Relaxed crystal structures

CuCl2 (I41/a), relaxed in r2SCAN+rVV10:
{"group": "I4_1/a", "origin": 2, "cell": {"a": 7.226, "c": 9.603}, "sites": [["Cu", "8c", 0, 0, 0], ["Cl", "16f", 0.0409, 0.0067, 0.2362]]}

Cu3O4 (P21/c), relaxed in r2SCAN+rVV10:
{"group": "P2_1/c", "cell": {"a": 3.306, "b": 8.449, "c": 5.141, "beta": 104.86}, "sites": [["Cu", "2a", 0, 0, 0], ["Cu", "4e", 0.7008, 0.142, 0.4495], ["O", "4e", 0.9396, 0.191, 0.1678], ["O", "4e", 0.4757, 0.9555, 0.2717]]}

CuCl2 (Pca21), relaxed in r2SCAN+rVV10:
{"group": "Pca2_1", "cell": {"a": 5.983, "b": 3.671, "c": 11.183}, "sites": [["Cu", "4a", 0.0926, 0.75, 0], ["Cl", "4a", 0.284, 0.1647, 0.1179], ["Cl", "4a", 0.9016, 0.3333, 0.8824]]}

CuCl2 (C2/c), relaxed in r2SCAN+rVV10:
{"group": "C2/c", "cell": {"a": 17.883, "b": 3.671, "c": 11.521, "beta": 102.19}, "sites": [["Cu", "4c", 0.25, 0.25, 0], ["Cu", "8f", 0.4164, 0.7904, -0.0014], ["Cl", "8f", 0.2978, 0.8491, 0.8808], ["Cl", "8f", 0.3703, 0.3637, 0.1153], ["Cl", "8f", 0.4648, 0.2016, 0.8806]]}

CuCl2 (C2/c), relaxed in r2SCAN+rVV10:
{"group": "C2/c", "cell": {"a": 5.774, "b": 3.668, "c": 11.496, "beta": 92.39}, "sites": [["Cu", "4a", 0, 0, 0], ["Cl", "8f", 0.1765, 0.4214, 0.8805]]}

CuCl2 (C2/c), relaxed in r2SCAN+D4:
{"group": "C2/c", "cell": {"a": 5.776, "b": 3.684, "c": 11.602, "beta": 92.4}, "sites": [["Cu", "4a", 0, 0, 0], ["Cl", "8f", 0.1769, 0.4197, 0.8816]]}

CuCl2 (Cc), relaxed in r2SCAN+rVV10:
{"group": "Cc", "cell": {"a": 3.667, "b": 5.773, "c": 11.578, "beta": 96.78}, "sites": [["Cu", "4a", 0, 0.1743, 0], ["Cl", "4a", 0.4659, 0.3609, 0.1193], ["Cl", "4a", 0.5339, 0.9876, 0.8806]]}

CuCl2 (Cc), relaxed in r2SCAN:
{"group": "Cc", "cell": {"a": 3.71, "b": 5.775, "c": 12.181, "beta": 96.87}, "sites": [["Cu", "4a", 0, 0.1752, 0], ["Cl", "4a", 0.4608, 0.3625, 0.1138], ["Cl", "4a", 0.539, 0.9879, 0.8862]]}
